Relaxed surfaces of Na2Si6O13 (P21/c)

Miller indices refer to the conventional cell with roughly a = 18.2 Å, b = 6.7 Å, c = 5.0 Å, beta = 98.8°. A slab's termination, or an adsorbate's site, needn't be the most stable one. Unless it was free, the lattice is the bulk crystal's, which may come from another functional.

A (12-1) slab (16 Na, 104 O and 48 Si atoms), relaxed in r2SCAN with the first 68 atoms held:
168
Lattice="11.97 0 0 -1.6547 17.9719 0 0 0 26.7054" pbc="T T F"
O 3.851 2.653 11.246
O 1.824 4.378 11.276
Si 10.736 11.318 11.311
O 6.894 13.722 11.313
Na 4.582 9.971 11.424
Si 1.843 11.326 11.436
O 4.292 5.23 11.517
O 3.928 0.086 11.646
Na 10.433 8.158 11.627
Na 7.738 9.986 11.665
O 1.909 12.915 11.776
Si 4.358 6.818 11.856
Na 1.619 8.173 11.869
O 11.277 4.422 11.98
Si 7.435 6.826 11.982
O 4.377 13.766 12.017
O 2.35 15.491 12.047
Si 4.159 1.513 12.338
O 7.816 5.279 12.304
Si 7.22 1.519 12.44
O 5.872 7.09 12.432
Si 2.846 14.021 12.47
Si 5.886 14.026 12.54
O -1.076 16.635 12.466
O 2.231 10.352 12.624
O 8.333 7.918 12.697
O 5.674 1.637 12.883
O 10.717 11.184 12.948
O 7.856 0.172 13.031
O 8.05 2.764 13.031
O 6.007 15.552 13.03
O 3.34 7.132 13.114
O 8.383 16.679 13.179
O -0.144 7.964 13.438
O 5.724 10.398 13.365
Si 8.17 4.291 13.522
O 3.162 1.681 13.595
Si 11.21 4.295 13.592
O 8.185 11.227 13.629
Si 6.836 16.797 13.621
Si 9.898 16.804 13.724
O 6.241 13.038 13.758
O 11.707 2.825 14.015
O 9.68 4.55 14.045
Si 6.622 11.49 14.08
O 2.78 13.894 14.082
Na 0.468 10.143 14.193
Si 9.699 11.498 14.205
O 0.177 5.402 14.285
O 11.783 0.258 14.415
Na 6.319 8.331 14.396
Na 3.624 10.158 14.434
O 9.765 13.087 14.545
Si 0.243 6.99 14.625
Na 9.474 8.346 14.638
O 7.163 4.594 14.749
Si 3.32 6.998 14.751
O 0.263 13.938 14.786
O 10.205 15.663 14.816
Si 0.044 1.685 15.107
O 3.702 5.451 15.073
Si 3.106 1.691 15.209
O 1.757 7.262 15.201
Si -1.268 14.194 15.238
O 6.78 16.807 15.235
Si 1.772 14.198 15.309
O 10.087 10.525 15.393
O 4.218 8.09 15.466
O 7.041 4.089 6.366
Na 7.028 8.708 6.492
O 7.068 10.629 7.477
Si 7.609 3.849 7.744
O 1.801 10.367 7.814
O 8.236 7.528 7.855
O 4.509 10.779 8.115
Na -0.123 11.353 8.277
O 7.841 2.369 8.36
O -1.152 13.206 8.424
Si 3.037 10.723 8.637
Si 6.112 11.082 8.643
O 8.182 4.918 8.777
Na 8.537 9.662 8.897
O 6.038 12.747 8.88
Na 2.964 6.579 9.05
O 5.732 17.803 8.993
Si 8.37 6.547 9.051
O 3.393 4.393 9.151
O 8.377 14.003 9.24
Si 8.1 1.258 9.482
O -0.142 4.721 9.477
O 5.899 15.233 9.463
Si 5.006 16.495 9.494
Si -0.481 6.264 9.645
O 9.965 6.629 9.631
Si 9.987 13.735 9.621
O 9.686 1.069 9.75
Si 11.321 1.156 9.717
Si 6.871 13.824 9.698
O 3.482 16.512 9.899
O 0.59 7.31 9.971
O 6.351 10.398 10.052
O 2.92 11.1 10.19
O 10.323 17.768 10.178
O 7.494 6.931 10.347
O 10.395 15.197 10.254
O 0.674 16.522 10.348
O 0.043 2.361 10.531
O 9.914 10.129 10.637
Si 3.401 4.136 10.685
O 3.85 7.799 10.717
O 7.313 1.563 10.827
Si 0.361 3.923 10.846
O 0.345 11.133 10.831
Si -0.898 16.478 10.852
O 10.109 12.769 10.957
Si 2.143 16.644 10.974
O 1.554 1.996 15.611
O 3.667 0.318 15.747
O 6.556 11.39 15.717
O 3.982 2.91 15.766
O 11.183 7.228 15.846
O 2.077 15.685 15.756
O 1.902 10.544 16.019
O 4.273 17.16 16.025
O 7.835 7.818 16.131
O 10.995 1.82 16.328
Si 3.978 4.412 16.268
Si 7.03 4.388 16.393
Si 2.688 11.76 16.532
Si 2.673 17.025 16.541
Si 5.79 17.162 16.505
O 2.093 13.204 16.579
O 7.502 2.883 16.73
O 5.448 4.699 16.849
O 4.214 11.613 16.783
O -1.249 14.097 16.834
O -0.476 17.327 16.777
Na 2.063 8.548 17.113
O 7.97 5.395 17.183
Na 5.794 8.375 17.234
Si 5.855 11.563 17.156
O 8.059 0.43 17.288
O 2.593 4.527 17.309
Si 8.166 7.009 17.489
Si 11.261 7.275 17.484
O 5.958 15.791 17.462
Na 10.688 10.68 17.592
O 6.114 13.133 17.638
Si 6.831 14.516 17.601
Si 1.046 4.49 17.681
O 8.358 14.626 17.711
O 0.284 5.849 17.768
Si 11.057 1.966 17.925
Si 7.976 1.94 18.005
O 9.769 7.05 17.988
O 0.056 8.543 18
Si -1.304 17.221 18.041
O 0.261 3.193 18.138
O 2.537 16.934 18.09
O 6.097 10.477 18.227
Si 9.95 14.291 18.255
O 9.583 2.319 18.388
O 11.61 0.59 18.638
O 7.254 7.522 18.685
O 10.282 15.857 18.791
O 10.031 13.037 19.144
O 7.063 2.028 19.262
Na 7.293 9.383 19.713

A (001) slab (12 Na, 78 O and 36 Si atoms), relaxed in r2SCAN with the first 54 atoms held:
126
Lattice="6.692 0 0 0 18.1809 0 0 0 29.4262" pbc="T T F"
O 0.361 12.267 11.66
Si 0.775 16.049 11.84
O 4.613 0.756 11.852
O 6.45 14.807 11.954
O 2.098 10.371 12.091
O 2.084 3.569 12.225
O 0 17.371 12.306
O 4.608 12.992 12.387
O 4.594 6.19 12.521
O 0.242 1.754 12.658
Si 5.917 0.513 12.772
O 2.079 15.805 12.76
O 6.331 4.295 12.952
Si 0.794 3.19 13.126
O 0.389 6.889 13.262
Si 5.931 5.807 13.395
Na 2.656 7.167 13.461
Na 6.002 8.99 13.599
Si 2.585 10.349 13.665
O 3.735 9.268 13.798
Si 4.14 12.967 13.934
O 2.985 11.862 14.108
O 5.425 0.352 14.299
Si 2.571 15.644 14.288
O 3.588 14.402 14.402
O 1.248 9.966 14.539
O 1.262 3.164 14.673
O 5.43 12.588 14.835
O 3.346 16.966 14.754
O 5.444 5.785 14.969
O 3.104 1.349 15.106
Si 4.121 0.108 15.22
O 1.267 15.4 15.208
O 3.707 3.89 15.4
Si 2.552 2.785 15.573
O 2.957 6.484 15.71
Si 4.107 5.402 15.842
Na 0.69 6.762 15.909
Na 4.036 8.585 16.046
Si 0.761 9.944 16.113
O 6.303 8.863 16.246
Si 5.898 12.562 16.382
O 0.361 11.457 16.556
Si 0.775 15.239 16.735
O 4.613 18.128 16.747
O 6.45 13.998 16.849
O 2.098 9.562 16.987
O 2.084 2.759 17.12
O 0 16.561 17.202
O 4.608 12.183 17.283
O 4.594 5.381 17.417
O 0.242 0.945 17.554
O 2.079 14.995 17.656
Si 5.917 17.884 17.668
O 5.805 18.148 6.976
O 4.923 7.215 7.825
O 0.481 2.148 7.866
O 6.369 4.838 8.045
Si 6.689 0.504 8.143
O 3.35 12.734 8.114
O 1.369 17.781 8.387
Si 0.465 3.571 8.511
Na 2.927 8.087 8.468
Si 6.117 6.501 8.566
O 0.783 7.32 8.581
Na 5.924 9.542 8.673
O 3.123 15.349 8.889
O 3.848 10.372 9.271
Si 2.861 11.606 9.282
Si 3.655 13.846 9.312
Si 2.319 16.753 9.271
O 5.771 0.849 9.511
O 1.337 10.962 9.556
O 1.383 3.786 9.762
O 3.49 17.705 9.84
O 5.202 13.756 9.94
O 3.385 2.152 10.143
O 5.696 6.282 10.172
Si 4.328 0.815 10.263
O 1.253 16.223 10.343
O 2.822 12.901 10.381
O 3.72 4.693 10.516
Si 2.695 3.499 10.713
O 3.182 7.344 10.718
Si 4.241 6.193 10.91
Na 0.883 7.563 10.934
Si 0.808 10.789 11.126
Na 4.123 9.406 11.244
O 6.408 9.638 11.214
Si 5.858 13.4 11.422
Si 0.96 2.252 18.17
O 6.534 3.454 18.238
O 0.329 6.131 18.195
Si 5.955 4.983 18.343
Na 2.564 6.389 18.3
Na 5.843 8.211 18.568
Si 2.452 9.542 18.589
O 3.521 8.4 18.802
Si 4.018 12.21 18.781
O 2.987 11.036 19.014
Si 2.451 14.909 19.206
O 5.457 17.718 19.188
O 1.019 9.45 19.363
O 3.35 13.566 19.368
O 1.72 1.803 19.52
O 5.335 11.936 19.746
O 3.305 16.168 19.658
O 5.285 4.982 19.888
O 1.038 14.889 20.063
Si 3.876 4.376 20.35
Si 4.413 17.171 20.266
O 3.869 2.82 20.52
O 2.729 5.394 20.502
O 3.606 0.233 20.867
Si 2.677 1.64 20.874
O 5.97 8.377 20.95
Si 0.635 9.188 20.977
Si 6.25 12.093 20.998
Na 3.832 7.968 21.094
O 5.389 16.103 21.149
Na 0.792 6.401 21.233
Si 6.69 15.145 21.305
O 0.355 10.867 21.513
O 1.836 8.544 21.744
O 6.261 13.538 21.657
O 1.934 1.891 22.201

A (110) slab (16 Na, 104 O and 48 Si atoms), relaxed in r2SCAN with the first 62 atoms held:
168
Lattice="9.9246 0 0 -1.9958 19.1449 0 0 0 27.3598" pbc="T T F"
O 2.677 5.861 11.545
O 7.639 5.861 11.545
Na 0.162 8.96 11.51
Na 5.124 8.96 11.51
O 2.896 16.806 11.676
O 7.858 16.806 11.676
O -0.445 12.205 11.802
O 4.518 12.205 11.802
O 0.704 2.105 11.979
O 5.666 2.105 11.979
O 2.771 14.202 12.004
O 7.733 14.202 12.004
Si 2.961 12.596 12.176
Si 7.923 12.596 12.176
Si 2.237 2.193 12.471
Si 7.199 2.193 12.471
Si 3.123 15.6 12.715
Si 8.085 15.6 12.715
O 2.552 3.678 13.003
O 7.514 3.678 13.003
Si 2.325 5.27 12.998
Si 7.287 5.27 12.998
O -0.309 15.551 13.232
O 4.653 15.551 13.232
O 0.794 5.646 13.357
O 5.757 5.646 13.357
Na 2.643 9.647 13.351
Na 7.605 9.647 13.351
O 2.654 12.018 13.619
O 7.616 12.018 13.619
O 2.481 1.17 13.68
O 7.443 1.17 13.68
O 0.313 9.466 13.741
O 5.275 9.466 13.741
Na 0.324 11.837 14.008
Na 5.286 11.837 14.008
O 2.172 15.838 14.003
O 7.134 15.838 14.003
O 3.276 5.933 14.127
O 8.238 5.933 14.127
Si 0.641 16.214 14.362
Si 5.604 16.214 14.362
O 0.415 17.806 14.357
O 5.377 17.806 14.357
Si -0.156 5.884 14.645
Si 4.806 5.884 14.645
Si 2.725 0.146 14.888
Si 7.688 0.146 14.888
Si 0.005 8.888 15.184
Si 4.968 8.888 15.184
O 4.259 0.234 15.381
O 9.221 0.234 15.381
O 0.195 7.283 15.356
O 5.158 7.283 15.356
O 3.411 9.279 15.558
O 8.373 9.279 15.558
O 0.071 4.678 15.684
O 5.033 4.678 15.684
Na 2.805 12.524 15.85
Na 7.767 12.524 15.85
O 0.29 15.623 15.815
O 5.252 15.623 15.815
O 0.708 12.707 6.934
O 6.274 12.639 7.287
Na 5.711 10.093 7.365
O 5.161 17.898 7.355
Na 0.305 9.762 7.524
O 0.22 7.606 7.611
O 7.367 3.424 7.85
O 5.187 7.945 7.862
O 0.553 15.319 8.005
O 5.66 15.315 8.012
Si 0.525 13.682 8.077
Si 5.754 13.765 8.194
Si 5.64 16.967 8.46
O 5.356 5.155 8.583
O -0.489 5.08 8.658
Si -0.247 6.724 8.81
Si 6.155 3.789 8.949
Si 4.946 6.748 8.868
Si 8.553 3.776 8.985
Si 0.822 16.523 9.009
Na 3.48 9.227 9.096
O 7.184 17.051 9.087
O 2.285 16.991 9.159
O 3.334 6.804 9.25
O 5.133 2.586 9.429
O 8.208 7.258 9.362
O 9.592 2.589 9.474
O 5.169 13.343 9.624
O 0.346 13.366 9.616
O 5.204 10.607 9.679
O 0.028 10.663 9.667
Na 7.723 10.007 9.782
O -0.299 17.207 9.811
O 4.775 17.082 9.903
O 7.328 3.942 10.107
O 0.773 6.934 10.118
O 5.726 7.105 10.298
Si 3.34 17.612 10.333
Si 8.054 17.609 10.285
O 5.043 0.049 10.413
O 0.141 0.062 10.418
Si 2.352 7.073 10.525
Si 0.486 11.927 10.487
Si 5.432 11.957 10.471
Si 4.764 1.65 10.717
Si 7.311 7.21 10.707
Si 9.646 1.605 10.77
O 2.027 11.908 11.003
O 7 11.94 10.984
O 3.219 1.824 11.201
O 2.631 8.522 11.165
O 8.144 1.582 11.325
O 7.556 8.581 11.492
O 0.373 12.903 15.868
O 1.78 0.757 16.035
O 6.706 0.515 16.159
O 5.297 12.962 16.195
O 0.929 9.544 16.376
O 5.902 9.576 16.357
Si 0.279 0.735 16.589
Si 5.16 0.689 16.642
Si 0.618 14.274 16.653
Si 5.577 14.411 16.835
O -0.141 2.277 16.942
O 4.883 2.29 16.947
Si 2.497 9.527 16.889
Si 7.443 9.557 16.872
Si 4.589 3.872 17.026
Si -0.125 3.875 17.075
O 2.203 14.379 17.062
O 7.156 14.55 17.241
O 0.6 17.542 17.253
O 8.229 4.278 17.549
O 3.154 4.402 17.458
Na 0.206 11.477 17.578
O 2.759 8.14 17.735
O 7.583 8.118 17.744
O 7.9 10.821 17.693
O 2.725 10.876 17.681
O -1.663 18.896 17.886
O 2.795 18.897 17.931
O -0.279 14.226 17.998
O 4.595 14.68 18.11
O 5.645 4.493 18.201
O 0.746 4.433 18.273
Na 4.449 12.257 18.264
Si 7.107 4.962 18.351
Si -0.624 17.709 18.374
Si 1.773 17.695 18.411
Si 2.983 14.736 18.492
Si 8.176 14.76 18.55
O -1.507 16.404 18.702
O 2.573 16.329 18.777
Si 2.289 4.516 18.901
Si 2.176 7.719 19.166
O 2.271 6.169 19.349
Si 7.404 7.802 19.283
O 7.376 6.165 19.355
O 2.741 13.538 19.497
O 0.562 18.06 19.51
O 7.709 13.878 19.749
Na 7.624 11.722 19.836
O 2.767 3.585 20.005
Na 2.219 11.39 19.995
O 1.657 8.844 20.074
O 7.221 8.778 20.426
